Relaxed structures: P-3m1 Ho2O2Se(0001) on I-42d CuAlSe2(101)

8 cells of Ho2O2Se(0001) on 3 of CuAlSe2(101), with [1-100] along [11-1]; the film is strained by +3.2% and +0.5% in the plane and −1.2% along its normal. The learned potential PET-MAD placed the film on the substrate, for up to three pairs of terminations. DFT then relaxed up to 6 Å on each side of the interface, with the rest of the substrate held and the rest of the film rigid, and the same atoms of each slab alone.

The interface (30 Al, 30 Cu, 48 Ho, 48 O and 84 Se atoms), relaxed in r2SCAN+rVV10:
240
Lattice="-2.7877 6.1718 0 -13.9382 -6.1718 0 0 0 57.6" pbc="T T F"
Se -12.922 1.656 6.846
Se -7.347 1.656 6.846
Se -1.771 1.656 6.846
Cu -14.055 -5.812 7.631
Cu -11.267 0.36 7.631
Cu -5.692 0.36 7.631
Cu -14.28 -3.264 8.183
Cu -8.704 -3.264 8.183
Cu -5.917 2.908 8.183
Se -15.204 -0.958 8.471
Se -9.628 -0.958 8.471
Se -4.053 -0.958 8.471
Al -13.839 1.017 8.924
Al -8.264 1.017 8.924
Al -2.689 1.017 8.924
Se -12.479 -3.329 9.685
Se -9.691 2.843 9.685
Se -4.116 2.843 9.685
Al -11.144 -1.414 10.278
Al -5.569 -1.414 10.278
Al -2.781 4.758 10.278
Se -12.547 0.419 10.895
Se -6.972 0.419 10.895
Se -1.397 0.419 10.895
Cu -13.939 -3.895 11.513
Cu -11.151 2.277 11.513
Cu -5.576 2.277 11.513
Se -15.344 -2.043 12.142
Se -9.768 -2.044 12.142
Se -6.98 4.128 12.142
Cu -13.938 -0.186 12.764
Cu -8.363 -0.186 12.764
Cu -2.788 -0.186 12.764
Se -12.544 -4.495 13.396
Se -9.757 1.677 13.396
Se -4.181 1.677 13.396
Al -11.151 -2.642 14.008
Al -8.363 3.53 14.008
Al -2.788 3.53 14.008
Se -12.533 -0.784 14.629
Se -6.958 -0.784 14.629
Se -4.17 5.387 14.629
Al -13.938 -5.098 15.251
Al -11.151 1.073 15.251
Al -5.575 1.073 15.251
Se -9.757 -3.246 15.863
Se -6.969 2.926 15.863
Se -1.394 2.926 15.863
Cu -13.938 -1.383 16.495
Cu -8.363 -1.383 16.495
Cu -5.575 4.789 16.495
Se -15.344 0.475 17.116
Se -9.768 0.475 17.116
Se -4.193 0.475 17.116
Cu -11.151 -3.839 17.738
Cu -8.363 2.333 17.738
Cu -2.788 2.333 17.738
Se -12.544 -1.976 18.37
Se -6.969 -1.976 18.37
Se -4.181 4.195 18.37
Al -11.151 -0.124 18.982
Al -5.575 -0.124 18.982
Al -2.788 6.048 18.982
Se -12.533 1.734 19.604
Se -6.958 1.734 19.604
Se -1.382 1.734 19.604
Al -13.938 -2.58 20.225
Al -8.363 -2.58 20.225
Al -5.575 3.592 20.225
Se -15.332 -0.728 20.837
Se -9.757 -0.728 20.837
Se -4.181 -0.728 20.837
Cu -13.938 1.135 21.469
Cu -8.363 1.135 21.469
Cu -2.788 1.135 21.469
Se -12.556 -3.179 22.091
Se -9.768 2.993 22.091
Se -4.193 2.993 22.091
Cu -11.151 -1.321 22.712
Cu -5.575 -1.321 22.712
Cu -2.788 4.851 22.712
Se -12.544 0.542 23.344
Se -6.969 0.542 23.344
Se -1.394 0.542 23.344
Al -13.938 -3.777 23.956
Al -11.151 2.394 23.956
Al -5.575 2.394 23.956
Se -15.321 -1.92 24.578
Se -9.745 -1.92 24.578
Se -6.958 4.252 24.578
Al -13.938 -0.062 25.2
Al -8.363 -0.062 25.2
Al -2.788 -0.062 25.2
Se -12.591 -4.438 25.823
Se -9.707 1.829 25.77
Se -4.22 1.763 25.855
Cu -11.23 -2.568 26.353
Cu -5.625 -2.423 26.452
Cu -2.765 3.594 26.454
Se -12.498 -0.656 27.011
Se -7.034 -0.567 27.134
Se -4.189 5.458 27.074
Cu -11.086 1.213 27.608
Cu -13.795 -5.161 27.812
Cu -5.584 1.269 27.836
Se -9.738 -3.128 28.12
Se -15.23 -3.246 28.267
Se -7.076 3.153 28.374
Al -8.712 -1.046 28.798
Al -13.81 -1.423 28.863
Al -2.858 -1.178 28.92
Se -15.157 0.369 29.646
Se -4.139 0.658 29.709
Se -9.89 0.842 29.658
Al -10.807 -4.04 30.08
Al -8.676 2.861 30.13
Al -2.659 2.503 30.171
Se -12.189 -2.146 30.483
Se -4.266 4.16 30.691
Se -7.694 -1.844 30.766
O -10.177 -4.31 31.704
O -1.945 2.478 31.77
O -8.166 3.011 31.792
O -3.761 -1.078 32.441
O -0.317 0.413 32.45
O -6.791 0.905 32.376
O -14.115 -1.59 32.471
O -10.362 -0.475 32.483
Ho -13.61 -3.718 32.569
Ho -6.087 2.953 32.715
Ho -5.813 -0.941 32.831
Ho -12.537 -0.13 32.774
Ho -8.893 1.093 32.841
Ho -9.718 -2.438 32.905
Ho -2.401 0.508 32.925
Ho -2.203 4.702 32.885
Se -11.799 -2.292 34.713
Se -4.706 0.955 34.741
Se -11.299 1.699 34.678
Se -8.156 -0.798 34.779
Se -14.803 0.203 34.808
Se -7.912 3.139 34.846
Se -4.402 4.641 34.776
Se -1.306 2.452 34.85
Ho -10.783 -4.276 36.716
Ho -7.282 -2.74 36.739
Ho -13.931 -1.939 36.714
Ho -3.792 -1.178 36.72
Ho -10.425 -0.419 36.718
Ho -0.297 0.366 36.709
Ho -6.914 1.13 36.724
Ho -3.451 2.672 36.731
O -12.975 -4.002 37.263
O -9.49 -2.459 37.263
O -6.005 -0.916 37.263
O -12.626 -0.145 37.263
O -2.521 0.627 37.263
O -9.142 1.398 37.263
O -5.657 2.941 37.263
O -2.172 4.484 37.263
O -10.766 -4.283 38.945
O -7.281 -2.74 38.945
O -13.902 -1.969 38.945
O -3.797 -1.198 38.945
O -10.417 -0.426 38.945
O -0.312 0.345 38.945
O -6.933 1.117 38.945
O -3.448 2.66 38.945
Ho -12.973 -4.015 39.49
Ho -9.488 -2.472 39.49
Ho -6.004 -0.929 39.49
Ho -12.624 -0.158 39.49
Ho -2.519 0.614 39.49
Ho -9.14 1.385 39.49
Ho -5.655 2.928 39.49
Ho -2.171 4.471 39.49
Se -11.696 -2.214 41.434
Se -8.211 -0.671 41.434
Se -14.832 0.1 41.434
Se -4.727 0.871 41.434
Se -11.347 1.643 41.434
Se -1.242 2.414 41.434
Se -7.863 3.186 41.434
Se -4.378 4.729 41.434
Ho -10.767 -4.271 43.378
Ho -7.282 -2.728 43.378
Ho -13.903 -1.956 43.378
Ho -3.797 -1.185 43.378
Ho -10.418 -0.413 43.378
Ho -0.313 0.358 43.378
Ho -6.934 1.13 43.378
Ho -3.449 2.673 43.378
O -12.975 -4.002 43.924
O -9.49 -2.459 43.924
O -6.005 -0.916 43.924
O -12.626 -0.145 43.924
O -2.521 0.627 43.924
O -9.142 1.398 43.924
O -5.657 2.941 43.924
O -2.172 4.484 43.924
O -10.766 -4.283 45.606
O -7.281 -2.74 45.606
O -13.902 -1.969 45.606
O -3.797 -1.198 45.606
O -10.417 -0.426 45.606
O -0.312 0.345 45.606
O -6.933 1.117 45.606
O -3.448 2.66 45.606
Ho -12.977 -4.016 46.17
Ho -9.493 -2.473 46.17
Ho -6.008 -0.93 46.17
Ho -12.629 -0.159 46.17
Ho -2.524 0.613 46.17
Ho -9.144 1.384 46.17
Ho -5.66 2.927 46.17
Ho -2.175 4.47 46.17
Se -11.697 -2.215 48.152
Se -8.213 -0.672 48.152
Se -14.833 0.099 48.152
Se -4.728 0.871 48.152
Se -11.349 1.642 48.152
Se -1.243 2.413 48.152
Se -7.864 3.185 48.152
Se -4.38 4.728 48.152
Ho -10.766 -4.281 50.135
Ho -7.282 -2.738 50.135
Ho -13.902 -1.966 50.135
Ho -3.797 -1.195 50.135
Ho -10.418 -0.423 50.135
Ho -0.313 0.348 50.135
Ho -6.933 1.12 50.135
Ho -3.449 2.663 50.135
O -12.971 -4.02 50.686
O -9.487 -2.477 50.686
O -6.002 -0.934 50.686
O -12.623 -0.163 50.686
O -2.518 0.609 50.686
O -9.138 1.38 50.686
O -5.654 2.923 50.686
O -2.169 4.466 50.686

The strained slab of P-3m1 Ho2O2Se(0001) alone (48 Ho, 48 O and 24 Se atoms), relaxed in r2SCAN+rVV10:
120
Lattice="-2.7877 6.1718 0 -13.9382 -6.1718 0 0 0 32" pbc="T T F"
O -10.745 -4.273 6.854
O -7.261 -2.73 6.854
O -13.882 -1.959 6.854
O -3.776 -1.187 6.854
O -10.397 -0.416 6.854
O -0.292 0.356 6.854
O -6.912 1.128 6.854
O -3.428 2.67 6.854
Ho -12.95 -4.02 7.4
Ho -9.465 -2.478 7.4
Ho -5.981 -0.935 7.4
Ho -12.601 -0.163 7.4
Ho -2.496 0.609 7.4
Ho -9.117 1.38 7.4
Ho -5.633 2.923 7.4
Ho -2.148 4.466 7.4
Se -11.673 -2.216 9.341
Se -8.189 -0.673 9.341
Se -14.809 0.099 9.341
Se -4.704 0.87 9.341
Se -11.325 1.642 9.341
Se -1.22 2.413 9.341
Se -7.84 3.185 9.341
Se -4.356 4.728 9.341
Ho -10.744 -4.273 11.286
Ho -7.259 -2.73 11.286
Ho -13.88 -1.959 11.286
Ho -3.775 -1.187 11.286
Ho -10.395 -0.416 11.286
Ho -0.29 0.356 11.286
Ho -6.911 1.127 11.286
Ho -3.426 2.67 11.286
O -12.951 -4.006 11.829
O -9.467 -2.463 11.829
O -5.982 -0.92 11.829
O -12.603 -0.148 11.829
O -2.498 0.623 11.829
O -9.118 1.395 11.829
O -5.634 2.938 11.829
O -2.149 4.481 11.829
O -10.742 -4.287 13.511
O -7.258 -2.744 13.511
O -13.879 -1.973 13.511
O -3.773 -1.201 13.511
O -10.394 -0.429 13.511
O -0.289 0.342 13.511
O -6.91 1.113 13.511
O -3.425 2.656 13.511
Ho -12.95 -4.019 14.057
Ho -9.465 -2.476 14.057
Ho -5.981 -0.933 14.057
Ho -12.601 -0.161 14.057
Ho -2.496 0.61 14.057
Ho -9.117 1.382 14.057
Ho -5.632 2.925 14.057
Ho -2.148 4.467 14.057
Se -11.672 -2.218 16.001
Se -8.188 -0.675 16.001
Se -14.809 0.097 16.001
Se -4.703 0.868 16.001
Se -11.324 1.639 16.001
Se -1.219 2.411 16.001
Se -7.839 3.182 16.001
Se -4.355 4.725 16.001
Ho -10.743 -4.274 17.945
Ho -7.259 -2.731 17.945
Ho -13.879 -1.96 17.945
Ho -3.774 -1.188 17.945
Ho -10.395 -0.417 17.945
Ho -0.29 0.355 17.945
Ho -6.91 1.126 17.945
Ho -3.426 2.669 17.945
O -12.951 -4.006 18.49
O -9.467 -2.463 18.49
O -5.982 -0.92 18.49
O -12.603 -0.148 18.49
O -2.498 0.623 18.49
O -9.118 1.395 18.49
O -5.634 2.938 18.49
O -2.149 4.481 18.49
O -10.742 -4.287 20.172
O -7.258 -2.744 20.172
O -13.879 -1.973 20.172
O -3.773 -1.201 20.172
O -10.394 -0.429 20.172
O -0.289 0.342 20.172
O -6.91 1.113 20.172
O -3.425 2.656 20.172
Ho -12.954 -4.019 20.736
Ho -9.47 -2.477 20.736
Ho -5.985 -0.934 20.736
Ho -12.606 -0.162 20.736
Ho -2.5 0.609 20.736
Ho -9.121 1.381 20.736
Ho -5.637 2.924 20.736
Ho -2.152 4.467 20.736
Se -11.674 -2.219 22.719
Se -8.189 -0.676 22.719
Se -14.81 0.095 22.719
Se -4.705 0.867 22.719
Se -11.325 1.638 22.719
Se -1.22 2.41 22.719
Se -7.841 3.181 22.719
Se -4.356 4.724 22.719
Ho -10.743 -4.284 24.702
Ho -7.259 -2.741 24.702
Ho -13.879 -1.97 24.702
Ho -3.774 -1.198 24.702
Ho -10.395 -0.427 24.702
Ho -0.29 0.345 24.702
Ho -6.91 1.116 24.702
Ho -3.426 2.659 24.702
O -12.948 -4.024 25.252
O -9.464 -2.481 25.252
O -5.979 -0.938 25.252
O -12.6 -0.166 25.252
O -2.495 0.605 25.252
O -9.115 1.377 25.252
O -5.631 2.92 25.252
O -2.146 4.463 25.252

The interface (30 Al, 30 Cu, 48 Ho, 48 O and 84 Se atoms), relaxed in r2SCAN+rVV10:
240
Lattice="-2.7877 6.1718 0 -13.9382 -6.1718 0 0 0 57.6" pbc="T T F"
Se -15.317 -0.845 6.623
Se -9.741 -0.845 6.623
Se -4.166 -0.845 6.623
Se -12.588 -3.244 7.584
Se -9.8 2.928 7.584
Se -4.225 2.928 7.584
Al -14.384 0.839 7.87
Al -8.809 0.839 7.87
Al -3.233 0.839 7.87
Al -11.143 -1.52 8.371
Al -5.568 -1.52 8.371
Al -2.78 4.652 8.371
Se -12.444 0.416 9.126
Se -6.868 0.416 9.126
Se -1.293 0.416 9.126
Cu -13.763 -3.869 9.566
Cu -10.975 2.303 9.566
Cu -5.4 2.303 9.566
Se -15.343 -2.104 10.279
Se -9.768 -2.104 10.279
Se -6.98 4.068 10.279
Cu -13.98 -0.21 10.855
Cu -8.405 -0.21 10.855
Cu -2.83 -0.21 10.855
Se -12.535 -4.495 11.551
Se -9.747 1.677 11.551
Se -4.172 1.677 11.551
Al -11.151 -2.642 12.147
Al -8.363 3.53 12.147
Al -2.788 3.53 12.147
Se -12.533 -0.784 12.769
Se -6.958 -0.784 12.769
Se -4.17 5.387 12.769
Al -13.938 -5.098 13.391
Al -11.151 1.073 13.391
Al -5.575 1.073 13.391
Se -9.757 -3.246 14.003
Se -6.969 2.926 14.003
Se -1.394 2.926 14.003
Cu -13.938 -1.383 14.635
Cu -8.363 -1.383 14.635
Cu -5.575 4.789 14.635
Se -15.344 0.475 15.256
Se -9.768 0.475 15.256
Se -4.193 0.475 15.256
Cu -11.151 -3.839 15.878
Cu -8.363 2.333 15.878
Cu -2.788 2.333 15.878
Se -12.544 -1.976 16.51
Se -6.969 -1.976 16.51
Se -4.181 4.195 16.51
Al -11.151 -0.124 17.122
Al -5.575 -0.124 17.122
Al -2.788 6.048 17.122
Se -12.533 1.734 17.743
Se -6.958 1.734 17.743
Se -1.382 1.734 17.743
Al -13.938 -2.58 18.365
Al -8.363 -2.58 18.365
Al -5.575 3.592 18.365
Se -15.332 -0.728 18.977
Se -9.757 -0.728 18.977
Se -4.181 -0.728 18.977
Cu -13.938 1.135 19.609
Cu -8.363 1.135 19.609
Cu -2.788 1.135 19.609
Se -12.556 -3.179 20.23
Se -9.768 2.993 20.23
Se -4.193 2.993 20.23
Cu -11.151 -1.321 20.852
Cu -5.575 -1.321 20.852
Cu -2.788 4.851 20.852
Se -12.544 0.542 21.484
Se -6.969 0.542 21.484
Se -1.394 0.542 21.484
Al -13.938 -3.777 22.096
Al -11.151 2.394 22.096
Al -5.575 2.394 22.096
Se -15.321 -1.92 22.718
Se -9.745 -1.92 22.718
Se -6.958 4.252 22.718
Al -13.938 -0.062 23.339
Al -8.363 -0.062 23.339
Al -2.788 -0.062 23.339
Se -12.544 -4.381 23.951
Se -9.757 1.791 23.951
Se -4.181 1.791 23.951
Cu -11.151 -2.518 24.583
Cu -8.363 3.654 24.583
Cu -2.788 3.654 24.583
Se -12.556 -0.66 25.205
Se -6.98 -0.66 25.205
Se -4.193 5.511 25.205
Cu -13.921 -4.996 25.843
Cu -11.136 1.175 25.825
Cu -5.605 1.225 25.849
Se -15.313 -3.103 26.399
Se -9.712 -3.104 26.401
Se -7.016 3.091 26.5
Al -13.921 -1.291 27.073
Al -8.342 -1.274 27.084
Al -2.81 -1.244 27.068
Se -15.236 0.617 27.657
Se -9.691 0.622 27.659
Se -4.114 0.67 27.674
Al -11.024 -3.7 28.3
Al -2.711 2.549 28.306
Al -8.332 2.454 28.425
Se -12.451 -1.859 28.91
Se -4.174 4.378 28.943
Se -7.042 -1.869 29.04
Cu -5.86 0.197 29.123
Cu -11.441 0.27 29.135
Cu -0.272 0.304 29.149
Se -1.456 2.017 30.164
Se -9.983 -4.38 30.27
Se -7.131 1.765 30.301
Cu -13.246 -3.186 30.635
Cu -8.722 -2.306 30.627
Cu -5.393 3.414 30.64
O -9.379 -1.967 32.401
O -12.913 -3.669 32.462
O -16.02 -1.341 32.525
O -5.867 -0.643 32.512
O -5.497 3.311 32.547
O -12.517 0.033 32.637
O -9.181 1.73 32.605
O -2.508 0.862 32.705
Ho -8.085 -0.244 32.968
Ho -14.709 0.365 33.014
Ho -1.259 2.739 33.028
Ho -7.848 3.508 33.014
Ho -11.611 -1.881 33.067
Ho -4.622 1.114 33.115
Ho -11.274 1.882 33.068
Ho -4.261 5.101 33.106
Se -14.134 -5.463 34.992
Se -10.69 -3.944 34.963
Se -7.229 -2.383 34.968
Se -13.835 -1.654 34.994
Se -3.736 -0.9 35.027
Se -10.315 -0.105 35.004
Se -6.856 1.47 34.976
Se -3.376 3.005 35.014
Ho -12.897 -3.687 36.935
Ho -9.406 -2.143 36.931
Ho -16.029 -1.373 36.934
Ho -5.927 -0.607 36.932
Ho -12.544 0.163 36.93
Ho -2.439 0.937 36.932
Ho -9.064 1.715 36.93
Ho -5.577 3.255 36.938
O -15.102 -3.422 37.476
O -11.617 -1.879 37.476
O -8.133 -0.336 37.476
O -14.754 0.436 37.476
O -4.648 1.207 37.476
O -11.269 1.979 37.476
O -7.784 3.522 37.476
O -4.3 5.064 37.476
O -12.893 -3.703 39.158
O -9.409 -2.16 39.158
O -16.029 -1.389 39.158
O -5.924 -0.617 39.158
O -12.545 0.154 39.158
O -2.439 0.926 39.158
O -9.06 1.697 39.158
O -5.575 3.24 39.158
Ho -15.1 -3.435 39.703
Ho -11.616 -1.892 39.703
Ho -8.131 -0.349 39.703
Ho -14.752 0.423 39.703
Ho -4.647 1.194 39.703
Ho -11.267 1.965 39.703
Ho -7.783 3.508 39.703
Ho -4.298 5.051 39.703
Se -14.171 -5.491 41.647
Se -10.687 -3.948 41.647
Se -7.202 -2.406 41.647
Se -13.823 -1.634 41.647
Se -3.718 -0.863 41.647
Se -10.338 -0.091 41.647
Se -6.854 1.452 41.647
Se -3.369 2.995 41.647
Ho -12.894 -3.69 43.592
Ho -9.409 -2.147 43.592
Ho -16.03 -1.376 43.592
Ho -5.925 -0.604 43.592
Ho -12.545 0.167 43.592
Ho -2.44 0.939 43.592
Ho -9.061 1.71 43.592
Ho -5.576 3.253 43.592
O -15.102 -3.422 44.137
O -11.617 -1.879 44.137
O -8.133 -0.336 44.137
O -14.754 0.436 44.137
O -4.648 1.207 44.137
O -11.269 1.979 44.137
O -7.784 3.522 44.137
O -4.3 5.064 44.137
O -12.893 -3.703 45.819
O -9.409 -2.16 45.819
O -16.029 -1.389 45.819
O -5.924 -0.617 45.819
O -12.545 0.154 45.819
O -2.439 0.926 45.819
O -9.06 1.697 45.819
O -5.575 3.24 45.819
Ho -15.105 -3.436 46.383
Ho -11.62 -1.893 46.383
Ho -8.136 -0.35 46.383
Ho -14.756 0.422 46.383
Ho -4.651 1.193 46.383
Ho -11.272 1.965 46.383
Ho -7.787 3.508 46.383
Ho -4.303 5.05 46.383
Se -14.173 -5.492 48.366
Se -10.688 -3.949 48.366
Se -7.204 -2.407 48.366
Se -13.824 -1.635 48.366
Se -3.719 -0.864 48.366
Se -10.34 -0.092 48.366
Se -6.855 1.451 48.366
Se -3.371 2.994 48.366
Ho -12.894 -3.7 50.349
Ho -9.409 -2.157 50.349
Ho -16.03 -1.386 50.349
Ho -5.925 -0.614 50.349
Ho -12.545 0.157 50.349
Ho -2.44 0.929 50.349
Ho -9.061 1.7 50.349
Ho -5.576 3.243 50.349
O -15.099 -3.44 50.899
O -11.614 -1.897 50.899
O -8.13 -0.354 50.899
O -14.75 0.417 50.899
O -4.645 1.189 50.899
O -11.266 1.96 50.899
O -7.781 3.503 50.899
O -4.297 5.046 50.899
